Relaxed structures: amorphous SiO2/HfO2 with an oxide layer of 50% Dy and 50% Zr

Each slab has the added oxide between SiO2 below and HfO2 above. Learned potentials melted, quenched and relaxed it. DFT then relaxed only its middle, for up to 12 steps.

A slab (Dy4Hf24O110Si24Zr4), relaxed in r2SCAN:
166
Lattice="10.5 0 0 0 10.5 0 0 0 29" pbc="T T F"
O 2.104 0.169 5.348
O 1.002 2.716 5.286
O 2.278 7.878 5.307
O 9.487 4.816 5.403
O 1.642 5.239 5.414
O 3.65 2.209 5.551
O 10.461 9.365 5.61
Si 0.465 4.179 5.828
Si 2.14 1.703 5.9
Si 1.547 9.244 5.889
O 4.192 6.049 5.993
Si 2.596 6.413 6.012
O 9.032 7.354 5.994
O 7.857 9.764 5.956
O 5.622 3.816 6.15
O 6.905 5.936 6.051
O 6.033 1.217 6.322
Si 8.516 5.862 6.264
Si 9.152 8.893 6.422
Si 4.952 2.414 6.498
Si 5.515 5.344 6.665
Si 6.982 0.121 7.025
O 0.287 3.91 7.418
O 2.01 1.713 7.537
O 1.738 9.137 7.493
O 2.138 6.531 7.567
O 8.753 5.523 7.828
O 6.092 9.52 7.855
O 8.085 0.843 8.008
O 4.447 2.524 8.049
O 9.304 9.105 8.057
O 5.449 5.414 8.301
O 3.814 0.083 8.416
Si 2.284 7.912 8.39
Si 9.769 4.477 8.518
Si 3.244 1.565 8.579
O 3.886 8.082 8.638
Si 4.805 9.402 8.826
Si 9.106 10.451 8.954
O 8.8 3.322 9.145
O 10.411 0.727 9.426
O 1.44 7.702 9.732
Si 5.263 5.016 9.848
O 0.015 5.171 9.795
O 2.759 1.953 10.07
O 3.759 4.394 10.066
O 5.291 9.647 10.348
O 6.518 4.08 10.352
O 8.382 9.995 10.352
Si 7.944 3.321 10.509
O 5.308 6.331 10.783
Si 2.961 3.333 10.993
O 2.355 9.726 11.037
O 7.647 1.884 11.138
Dy 0.988 0.799 11.236
Si 1.805 8.231 11.225
O 1.323 3.543 11.312
Si 0.084 4.668 11.333
O 9.024 4.01 11.593
Si 8.163 0.416 11.666
O 2.955 7.162 11.785
Si 5.415 9.733 11.952
Si 4.523 6.919 12.068
O 0.583 8.231 12.245
O 3.758 2.977 12.278
O 6.859 10.305 12.395
O 5.307 8.239 12.537
O 9.519 0.557 12.581
O 4.278 0.171 12.668
O 0.161 5.529 12.666
O 4.705 5.888 13.303
O 1.618 0.726 13.462
Si 3.022 10.386 13.757
Dy 5.021 2.434 13.932
Dy 8.933 4.578 13.92
O 2.718 8.874 14.1
Dy 1.048 7.543 14.194
O 6.877 3.646 14.399
O 9.183 2.523 14.454
Hf 10.387 0.945 14.652
O 6.591 0.899 14.832
O 3.675 3.989 14.815
Si 4.085 5.567 14.755
O 3.707 0.703 14.991
O 2.61 6.15 15.079
O 10.487 9.421 15.345
O 0.2 5.291 15.389
O 8.297 6.119 15.353
O 5.901 8.957 15.434
Zr 7.499 2.331 15.805
O 0.986 2.404 15.755
Zr 1.884 4.205 15.9
O 5.164 6.003 15.901
Zr 6.774 7.346 15.943
Hf 5.215 0.149 16.195
O 5.216 2.352 16.201
O 9.228 1.012 16.509
Hf 9.6 5.889 17.03
O 8.738 3.841 17.162
O 8.556 7.815 17.169
Zr 10.237 9.296 17.372
O 3.399 4.225 17.539
O 6.62 0.924 17.578
O 0.579 7.434 17.581
Hf 10.289 2.358 17.744
O 0.781 4.23 17.711
O 0.889 0.522 17.768
O 6.173 7.41 17.822
O 3.937 0.524 17.924
O 6.1 4.175 17.936
O 3.486 7.468 17.86
Hf 4.924 2.472 18.163
Hf 4.763 5.922 18.161
O 8.71 5.842 18.91
O 8.923 9.543 18.973
O 8.793 2.25 19.149
Hf 2.33 0.684 19.184
Hf 7.643 4.106 19.172
Hf 2.08 7.378 19.183
Hf 7.587 7.682 19.196
Hf 7.586 0.542 19.288
Hf 2.206 4.157 19.287
O 3.434 2.468 19.508
O 0.971 2.331 19.577
O 1.475 9.299 19.607
O 6.282 2.311 19.737
O 3.489 5.718 19.673
O 6.443 9.345 19.738
O 0.961 5.786 19.773
O 6.3 5.902 19.755
O 2.239 0.586 21.366
O 7.486 0.582 21.354
O 2.243 4.083 21.372
O 7.489 4.089 21.356
O 2.24 7.579 21.365
O 7.488 7.58 21.36
O 4.96 0.574 21.554
O 10.215 0.584 21.555
O 4.965 4.077 21.563
O 10.216 4.081 21.56
O 4.963 7.575 21.56
O 10.214 7.582 21.554
Hf 6.076 2.326 21.838
Hf 6.082 5.827 21.848
Hf 0.831 9.332 21.845
Hf 6.077 9.327 21.843
Hf 0.833 2.333 21.854
Hf 0.834 5.832 21.851
Hf 8.742 0.581 22.939
Hf 8.743 4.081 22.942
Hf 8.746 7.581 22.942
Hf 3.495 0.574 22.951
Hf 3.498 4.074 22.956
Hf 3.495 7.573 22.951
O 2.204 2.326 23.329
O 7.451 2.333 23.305
O 2.203 5.833 23.328
O 7.453 5.832 23.322
O 2.204 9.331 23.317
O 7.451 9.337 23.312
O 4.647 2.321 23.373
O 9.891 2.33 23.375
O 4.647 5.823 23.378
O 9.893 5.833 23.369
O 4.646 9.323 23.376
O 9.892 9.331 23.368

A slab (Dy4Hf24O110Si24Zr4), relaxed in r2SCAN:
166
Lattice="10.5 0 0 0 10.5 0 0 0 29" pbc="T T F"
O 3.56 4.599 5.097
O 1.228 3.155 5.3
O 5.62 2.829 5.423
O 6.222 5.467 5.351
O 1.014 5.761 5.45
O 0.452 0.403 5.694
Si 5.069 4.354 5.743
Si 2.032 4.522 5.749
O 6.392 0.08 5.808
O 8.871 6.285 5.765
O 6.923 8.059 5.872
O 0.21 8.219 5.955
Si 7.275 6.494 6.106
Si 0.953 1.858 6.261
Si 10.4 6.647 6.251
Si 6.131 1.59 6.375
Si 10.399 9.663 6.627
Si 7.186 9.444 6.687
O 8.786 9.761 6.797
O 2.431 1.623 6.87
O 7.603 1.926 6.934
O 10.278 2.245 7.315
O 4.848 4.446 7.35
O 2.263 4.556 7.361
O 5.017 1.381 7.529
O 8.531 4.134 7.69
O 7.056 6.276 7.697
Si 8.781 2.547 7.822
O 0.083 6.417 7.861
Si 3.51 1.493 8.062
O 0.661 9.747 8.073
O 6.623 9.384 8.222
Si 3.548 4.322 8.319
Si 7.683 5.137 8.628
O 3.064 0.186 8.872
O 3.448 2.837 8.967
O 8.676 2.13 9.348
Si 1.594 10.104 9.338
Si 10.265 6.315 9.425
O 6.58 4.455 9.615
O 3.603 5.29 9.621
O 8.789 5.659 9.666
Si 6.621 9.357 9.828
O 9.945 7.836 9.915
O 2.047 8.793 10.156
O 0.871 0.675 10.314
O 5.096 9.296 10.281
O 7.461 0.102 10.394
O 0.785 5.636 10.422
O 7.359 8.077 10.52
Si 8.126 1.514 10.723
Si 6.502 3.934 11.143
Si 8.869 7.999 11.098
O 6.835 2.364 11.243
Si 3.782 5.341 11.248
Zr 3.592 8.713 11.337
O 4.925 4.131 11.608
O 4.2 6.843 11.643
O 9.376 1.648 11.743
Si 0.482 1.278 11.792
O 9.364 9.39 11.777
O 1.464 2.45 12.238
O 7.504 4.663 12.171
O 2.67 4.856 12.317
O 8.937 7.008 12.398
Dy 0.609 5.938 12.533
O 3.768 10.294 12.555
O 1.103 8.04 12.814
O 0.709 0.157 12.962
Dy 3.408 2.764 12.986
Si 0.001 9.217 12.956
O 6.01 9.316 13.653
Si 7.486 4.757 13.801
Si 4.624 10.132 13.945
Zr 7.538 8.052 13.981
O 6.932 6.208 14.203
O 9.472 9.008 14.222
O 4.78 1.208 14.379
O 6.449 3.678 14.366
O 8.982 4.452 14.407
O 0.819 5.386 14.725
O 3.65 3.534 15.04
O 3.701 9.339 14.989
Si 10.108 4.581 15.608
Hf 5.651 2.497 15.665
Hf 2.434 4.859 15.841
O 7.784 8.097 15.908
O 7.173 1.448 16.092
O 0.566 3.37 16.099
O 3.325 6.616 16.09
O 0.791 10.159 16.06
O 0.623 7.593 16.255
Hf 2.324 8.781 16.275
Hf 9.647 8.962 16.276
O 9.543 5.438 16.881
Dy 0.482 1.37 17.586
O 9.044 10.37 17.627
O 5.574 5.251 17.735
O 2.76 10.174 17.721
O 5.476 2.629 17.765
O 2.145 5.151 17.815
Dy 7.356 6.634 17.815
O 5.522 7.859 17.933
O 5.662 0.074 18.041
O 2.412 2.432 17.974
O 9.102 2.51 17.962
Zr 7.461 1.198 18.108
O 2.239 7.744 18.132
O 9.325 7.827 18.055
Hf 4.026 6.492 18.21
Hf 0.474 6.584 18.202
Zr 3.996 1.147 18.497
O 7.599 4.965 19.293
O 0.522 10.242 19.349
Hf 5.725 3.971 19.38
O 0.272 5.006 19.441
Hf 9.179 3.724 19.526
Hf 2.153 3.784 19.473
Hf 5.75 9.107 19.515
O 3.919 5.013 19.65
Hf 2.237 9.176 19.585
Hf 9.229 9.217 19.552
O 7.537 10.306 19.695
O 0.494 2.53 19.934
O 7.315 2.494 19.881
O 7.419 7.778 19.878
O 3.996 2.542 19.995
O 0.487 7.724 19.973
O 3.984 7.737 19.959
O 3.94 10.306 19.988
O 2.198 3.648 21.616
O 5.7 3.651 21.613
O 9.192 3.654 21.617
O 2.214 8.897 21.609
O 5.707 8.9 21.609
O 9.2 8.902 21.616
O 2.203 1.122 21.805
O 5.707 1.125 21.804
O 9.205 1.124 21.808
O 2.206 6.37 21.809
O 5.706 6.372 21.812
O 9.206 6.375 21.819
Hf 0.453 2.237 22.099
Hf 3.954 2.239 22.094
Hf 7.454 2.243 22.096
Hf 0.458 7.485 22.099
Hf 3.958 7.488 22.096
Hf 7.455 7.491 22.101
Hf 2.204 4.901 23.202
Hf 5.703 4.902 23.201
Hf 9.202 4.902 23.206
Hf 2.208 10.15 23.194
Hf 5.707 10.153 23.194
Hf 9.205 10.154 23.199
O 0.456 0.797 23.625
O 3.955 0.801 23.619
O 7.457 0.803 23.622
O 0.448 3.606 23.572
O 3.953 3.608 23.569
O 7.447 3.609 23.574
O 0.458 6.048 23.631
O 3.952 6.051 23.627
O 7.453 6.052 23.631
O 0.463 8.856 23.566
O 3.962 8.858 23.567
O 7.452 8.861 23.573

A slab (Dy4Hf24O110Si24Zr4), relaxed in r2SCAN:
166
Lattice="10.5 0 0 0 10.5 0 0 0 29" pbc="T T F"
O 8.038 7.598 5.163
O 1.297 8.131 5.249
O 9.515 9.741 5.186
O 1.598 0.231 5.413
O 1.614 5.299 5.366
O 8.597 4.931 5.549
O 6.602 9.758 5.642
O 2.584 2.646 5.663
Si 0.568 9.525 5.746
Si 8.099 9.102 5.793
O 4.185 0.449 6.124
Si 8.619 6.443 6.127
Si 1.216 6.733 6.089
Si 2.69 1.112 6.246
O 0.085 3.268 6.161
Si 1.607 3.85 6.171
O 10.165 6.702 6.529
Si 9.147 3.828 6.624
O 7.977 2.748 6.79
Si 5.559 10.349 6.782
O 2.138 6.81 7.424
O 8.351 9.051 7.405
O 0.426 9.484 7.373
O 6.371 1.012 7.529
O 7.773 6.522 7.5
O 2.039 4.202 7.689
O 2.243 1.185 7.815
O 9.152 0.88 7.99
Si 7.746 1.691 7.986
O 5.19 9.317 8.014
O 9.245 4.48 8.133
Si 9.56 9.828 8.16
Si 2.451 5.575 8.437
Si 8.066 5.465 8.68
O 4.051 5.562 8.683
O 6.657 4.666 8.76
Si 2.379 0.976 9.412
O 7.527 2.209 9.504
Si 5.23 4.759 9.528
Si 5.077 9.722 9.597
O 3.719 0.117 9.742
O 9.584 9.116 9.671
O 0.972 0.258 9.834
O 4.747 3.249 9.906
O 1.727 5.831 9.877
O 8.38 6.377 9.944
O 6.453 10.435 10.127
O 2.39 2.33 10.287
O 4.93 8.408 10.541
Si 8.98 7.691 10.621
Si 7.437 1.13 10.725
Si 10.296 10.292 10.812
O 9.026 0.735 10.899
O 5.562 5.5 10.937
O 10.426 7.241 11.042
Si 3.669 2.909 11.126
Si 1.441 6.762 11.19
O 2.489 8.01 11.228
O 7.967 8.43 11.548
O 3.384 4.394 11.784
Si 3.983 8.15 11.854
O 0.283 9.585 12.119
O 6.951 1.436 12.188
O 4.156 1.924 12.271
Si 4.691 5.268 12.305
O 1.443 6.173 12.677
O 4.262 6.789 12.712
O 4.432 9.313 12.897
Zr 6.884 9.311 13.076
O 5.39 4.483 13.494
O 0.377 1.388 13.748
Dy 5.713 2.361 13.719
O 0.616 4.099 13.79
O 8.588 9.995 13.883
Si 0.743 5.722 14.059
Zr 0.207 9.963 14.09
O 7.03 7.777 14.187
O 5.986 0.123 14.483
Si 10.475 2.772 14.463
O 8.875 3.032 14.517
O 9.946 6.58 14.508
O 2.087 9.357 14.654
Zr 3.875 10.405 14.715
O 3.776 1.872 15.153
O 1.887 5.772 15.232
Hf 8.289 7.294 15.691
Dy 7.813 0.122 15.913
O 0.731 2.695 15.92
Dy 2.791 3.776 15.907
O 6.439 2.377 15.985
O 9.948 9.525 15.997
O 7.54 5.576 16.063
Dy 3.341 7.274 16.066
Hf 8.014 3.64 16.212
O 4.295 9.32 16.317
O 4.242 5.338 16.463
O 7.146 8.617 16.813
O 8.944 1.736 16.914
O 9.711 7.251 17.39
O 9.431 4.148 17.635
O 1.267 0.409 17.837
O 6.753 0.446 17.84
O 1.849 7.454 17.755
Hf 0.223 9.032 17.798
Hf 5.636 2.135 17.936
Zr 0.09 2.207 17.907
O 6.79 3.904 17.936
O 1.483 4.075 17.877
O 4.707 7.35 18.044
Hf 5.496 9.274 18.139
O 4.215 0.766 18.331
O 4.161 3.507 18.296
Hf 5.304 5.403 18.264
Hf 0.079 5.711 18.294
O 9.347 9.859 18.835
Hf 2.579 0.268 19.417
Hf 7.931 0.472 19.544
O 9.229 2.234 19.517
Hf 2.63 4.03 19.525
Hf 2.942 7.447 19.513
Hf 8.096 4.073 19.557
O 3.904 9.175 19.576
O 3.899 5.625 19.688
O 1.682 2.169 19.816
O 6.543 2.159 19.839
O 9.365 5.54 19.761
O 1.38 9.069 19.803
O 6.555 5.44 19.893
O 1.439 5.739 19.887
O 6.586 9.413 19.871
O 2.538 0.414 21.575
O 7.789 0.414 21.579
O 2.536 3.914 21.577
O 7.788 3.914 21.581
O 2.538 7.414 21.573
O 7.79 7.413 21.579
O 0.01 0.414 21.767
O 5.26 0.414 21.771
O 0.008 3.915 21.771
O 5.258 3.912 21.77
O 0.009 7.415 21.77
O 5.262 7.413 21.77
Hf 1.124 2.166 22.058
Hf 6.376 2.164 22.063
Hf 1.124 5.666 22.057
Hf 6.375 5.662 22.061
Hf 1.125 9.164 22.056
Hf 6.376 9.164 22.061
Hf 3.788 0.412 23.16
Hf 9.041 0.413 23.162
Hf 3.787 3.912 23.161
Hf 9.038 3.913 23.165
Hf 3.789 7.413 23.158
Hf 9.039 7.414 23.163
O 2.493 2.166 23.533
O 7.745 2.166 23.538
O 2.492 5.668 23.532
O 7.743 5.665 23.537
O 2.494 9.167 23.53
O 7.744 9.166 23.536
O 4.935 2.163 23.588
O 10.186 2.162 23.584
O 4.933 5.662 23.583
O 10.186 5.664 23.586
O 4.935 9.162 23.583
O 10.187 9.164 23.583

A slab (Dy4Hf24O110Si24Zr4), relaxed in r2SCAN:
166
Lattice="10.5 0 0 0 10.5 0 0 0 29" pbc="T T F"
O 6.117 7.909 5.218
O 3.55 8.438 5.157
O 8.722 7.001 5.389
O 0.806 8.001 5.351
O 2.307 5.9 5.598
O 5.354 0.035 5.816
Si 2.321 7.546 5.779
Si 4.986 8.916 5.843
O 6.654 5.325 5.859
Si 7.18 6.887 5.949
O 6.625 2.439 6.221
Si 10.06 7.42 6.255
Si 6.469 0.862 6.741
O 7.717 10.283 6.685
O 0.992 3.598 6.792
Si 6.401 3.985 6.802
Si 1.484 5.181 6.846
O 0.138 6.085 7.016
O 9.618 8.591 7.307
O 4.889 4.062 7.371
O 7.299 7.582 7.435
O 2.421 7.739 7.394
O 4.834 8.659 7.45
Si 8.091 9.01 7.672
O 7.447 4.266 8.001
Si 1.266 2.675 8.127
O 2.571 5.163 8.072
O 0.709 1.144 8.239
Si 3.432 8.661 8.244
O 2.777 10.134 8.237
O 2.889 2.609 8.318
O 6.251 1.048 8.366
Si 3.678 4.028 8.438
O 9.444 5.246 9.242
O 7.732 9.503 9.16
Si 1.593 0.184 9.277
Si 8.136 4.323 9.393
O 0.816 3.51 9.48
Si 6.506 10.494 9.607
O 8.496 2.797 9.817
O 4.534 4.336 9.764
O 3.188 8.012 9.781
O 5.194 9.718 10.039
Si 0.2 4.847 10.16
O 1.187 6.121 10.223
O 0.765 9.715 10.218
O 2.447 1.018 10.496
O 7.25 5.008 10.563
Si 2.344 7.033 10.84
O 7.073 0.799 10.915
Si 8.248 1.914 11.14
Si 4.15 4.631 11.287
O 3.541 6.089 11.401
O 3.093 3.478 11.616
O 10.041 4.544 11.622
Dy 3.836 9.542 11.606
O 9.53 1.32 11.799
Si 2.867 1.902 11.83
Si 7.128 4.528 12.094
O 1.954 7.953 12.123
O 4.246 1.161 12.24
O 7.413 2.909 12.184
O 5.454 4.625 12.297
Dy 0.413 10.408 12.408
O 1.707 1.74 12.932
Si 10.315 5.035 13.146
O 5.226 9.055 13.134
O 1.468 5.052 13.199
O 7.911 5.313 13.227
Dy 6.045 1.38 13.618
O 10.135 6.593 13.646
O 9.611 9.863 14.021
O 3.749 6.817 14.133
Zr 1.697 7.221 14.211
O 2.422 9.264 14.189
O 9.967 3.831 14.25
Si 4.95 7.953 14.269
O 3.637 3.847 14.355
O 6.211 6.938 14.372
O 6.425 3.306 14.643
Zr 5.21 5 14.59
Hf 1.797 3.552 14.657
O 7.877 1.125 15.005
Dy 8.337 6.885 14.962
O 4.631 1.079 15.076
Si 8.826 10.288 15.367
Zr 8.336 3.26 15.525
O 1.74 1.665 15.597
Hf 3.206 10.461 15.616
O 1.416 5.279 15.733
O 0.634 8.125 15.746
O 4.744 8.714 15.716
O 7.885 8.948 15.778
O 7.697 5.05 16.089
O 4.867 5.608 16.38
O 9.752 0.37 16.625
O 9.928 3.271 17.174
O 9.713 6.62 17.313
Si 0.381 7.84 17.331
Hf 6.097 8.732 17.276
O 2.123 10.299 17.405
Hf 0.866 1.445 17.464
O 7.36 2.991 17.486
O 4.707 10.471 17.461
O 4.857 3.132 17.601
O 1.991 3.256 17.633
Hf 6.09 4.86 17.693
Zr 0.823 4.954 17.718
O 6.892 6.879 17.733
O 1.704 6.946 17.832
O 7.221 10.322 17.804
Hf 5.963 1.477 18.078
O 10.231 8.874 18.405
O 4.67 8.261 18.67
Hf 8.817 3.143 18.995
Hf 8.481 6.606 19.02
Hf 8.798 10.21 19.028
O 9.96 1.441 19.073
Hf 3.458 3.27 19.058
O 4.601 5.181 19.051
Hf 3.329 6.837 19.128
Hf 3.368 10.257 19.061
O 9.829 4.941 19.194
O 2.132 1.447 19.444
O 7.355 4.924 19.439
O 4.647 1.485 19.527
O 2.121 5.003 19.488
O 7.442 1.56 19.571
O 7.753 8.474 19.564
O 2.319 8.577 19.653
O 8.604 3.248 21.178
O 3.355 3.251 21.18
O 3.356 6.74 21.179
O 8.604 6.745 21.178
O 3.358 10.241 21.174
O 8.611 10.243 21.178
O 0.825 3.244 21.369
O 6.076 3.245 21.372
O 0.826 6.742 21.369
O 6.077 6.743 21.375
O 0.831 10.244 21.377
O 6.081 10.242 21.367
Hf 1.942 1.495 21.659
Hf 7.194 1.495 21.655
Hf 1.945 4.994 21.661
Hf 7.194 4.994 21.661
Hf 1.945 8.492 21.657
Hf 7.197 8.493 21.66
Hf 4.607 3.243 22.765
Hf 9.856 3.244 22.763
Hf 4.608 6.742 22.766
Hf 9.859 6.743 22.764
Hf 4.61 10.241 22.758
Hf 9.857 10.242 22.766
O 3.311 1.496 23.13
O 8.558 1.497 23.131
O 3.312 5.001 23.139
O 8.563 5.001 23.136
O 3.314 8.494 23.129
O 8.565 8.495 23.136
O 0.501 1.495 23.188
O 5.752 1.49 23.18
O 0.505 4.991 23.187
O 5.756 4.99 23.19
O 0.507 8.491 23.186
O 5.757 8.495 23.187

A slab (Dy4Hf24O110Si24Zr4), relaxed in r2SCAN:
166
Lattice="10.5 0 0 0 10.5 0 0 0 29" pbc="T T F"
O 10.174 3.996 5.109
O 0.719 6.55 5.176
O 10.313 9.225 5.269
O 7.575 3.194 5.41
O 9.475 1.37 5.5
O 2.319 4.42 5.487
O 6.128 1.006 5.586
Si 0.816 5 5.741
Si 9.132 2.937 5.817
O 4.923 3.544 5.761
Si 0.765 8.012 5.88
O 2.261 8.677 5.94
O 4.152 6.164 6.029
Si 6.217 2.586 6.088
Si 10.264 0.127 6.153
O 5.412 8.695 6.163
O 3.888 0.28 6.34
Si 3.755 4.588 6.26
O 1.303 0.606 6.369
Si 5.433 10.312 6.481
Si 2.505 10.096 6.742
Si 4.936 7.294 6.906
O 0.504 5.069 7.339
O 9.269 3.171 7.421
O 6.242 6.45 7.353
O 0.287 7.834 7.424
O 9.679 10.195 7.616
O 6.409 2.52 7.713
O 3.454 4.271 7.823
O 8.171 8.088 7.774
O 6.099 10.469 7.964
Si 9.75 4.507 8.206
O 4.032 7.667 8.21
Si 9.619 8.668 8.174
O 8.523 5.543 8.332
Si 7.463 6.754 8.346
O 2.544 9.824 8.334
Si 6.594 1.3 8.774
Si 3.233 8.684 9.212
Si 3.237 4.059 9.433
O 8.068 0.908 9.467
O 1.778 3.335 9.561
O 9.93 4.015 9.742
O 9.688 9.153 9.716
O 6.888 7.138 9.786
O 5.7 1.261 10.102
O 3.524 5.551 10.066
O 2.062 8.063 10.127
Si 9.343 0.209 10.227
O 4.189 9.515 10.183
O 10.471 1.38 10.28
O 4.12 3.11 10.372
Si 0.474 2.976 10.466
Si 5.181 10.491 10.957
Si 6.555 7.831 11.195
O 6.408 9.461 11.317
Si 3.991 6.031 11.563
O 5.129 7.223 11.624
O 0.038 7.557 11.724
Si 1.645 7.829 11.678
O 9.233 10.073 11.821
O 0.668 3.225 12.031
O 7.9 7.608 12.078
O 2.609 6.635 12.179
O 4.583 0.659 12.29
Si 9.288 8.397 12.339
Zr 4.288 2.888 12.385
O 4.604 4.866 12.435
O 1.887 9.126 12.674
O 5.707 2.8 13.813
O 2.938 3.175 13.76
Dy 9.667 0.358 13.942
O 9.494 8.626 13.914
Hf 0.892 3.108 14.109
O 7.511 0.61 14.162
O 9.403 2.552 14.223
O 1.158 1.238 14.348
Si 2.122 8.743 14.259
Dy 5.362 10.263 14.275
O 1.586 7.258 14.56
O 3.708 8.649 14.669
Hf 7.415 2.55 14.762
O 7.674 4.492 15.211
O 4.028 0.937 15.436
O 1.245 9.585 15.382
Dy 4.277 3.301 15.739
O 2.949 5.119 15.916
Dy 10.266 7.748 15.905
O 10.152 5.427 15.975
O 8.048 6.99 16.134
O 1.308 3.043 16.157
Si 8.496 5.419 16.208
Zr 3.227 7.045 16.181
O 6.18 9.743 16.221
O 6.327 2.144 16.404
Zr 1.929 0.882 16.456
O 1.517 7.114 17.113
O 4.981 7.155 17.232
Hf 1.329 4.814 17.308
Hf 5.064 0.555 17.394
O 3.438 2.083 17.482
O 5.371 4.401 17.45
Zr 6.848 8.27 17.491
O 3.238 9.953 17.55
O 8.296 4.916 17.725
O 9.051 8.883 17.656
O 0.654 0.507 17.956
O 8.709 2.291 17.969
Hf 6.896 3.199 18.253
O 2.915 5.567 18.494
O 5.54 9.503 18.688
O 5.534 1.906 18.895
O 1.481 3.17 18.902
O 0.302 5.676 18.888
Hf 5.156 5.727 18.968
O 6.909 6.975 19.028
Hf 10.142 2.259 19.241
Hf 10.215 9.316 19.204
O 1.598 8.461 19.443
Hf 3.576 9.269 19.433
Hf 3.405 2.514 19.492
Hf 8.557 5.756 19.603
O 6.742 4.576 19.694
Hf 1.848 6.48 19.871
O 3.994 7.352 20.042
O 9.68 0.505 20.104
O 3.665 0.611 20.103
O 9.406 3.944 20.129
O 4.197 4.173 20.132
O 9.514 7.59 20.098
O 2.831 2.344 21.736
O 8.082 2.346 21.741
O 2.823 5.829 21.739
O 8.072 5.83 21.741
O 2.83 9.333 21.738
O 8.082 9.333 21.739
O 0.105 2.335 21.931
O 5.356 2.339 21.933
O 0.099 5.832 21.935
O 5.348 5.838 21.94
O 0.106 9.33 21.927
O 5.352 9.334 21.934
Hf 4.241 0.588 22.222
Hf 9.492 0.582 22.221
Hf 4.235 4.086 22.226
Hf 9.482 4.082 22.226
Hf 4.235 7.585 22.226
Hf 9.487 7.581 22.223
Hf 1.573 2.334 23.318
Hf 6.824 2.338 23.323
Hf 1.568 5.83 23.322
Hf 6.819 5.835 23.326
Hf 1.572 9.33 23.318
Hf 6.822 9.335 23.32
O 0.424 0.58 23.746
O 2.863 0.587 23.687
O 5.675 0.586 23.748
O 8.115 0.587 23.687
O 2.859 4.084 23.697
O 8.109 4.086 23.702
O 2.86 7.583 23.693
O 8.112 7.583 23.692
O 0.418 4.082 23.752
O 5.668 4.086 23.755
O 0.421 7.583 23.751
O 5.671 7.59 23.756
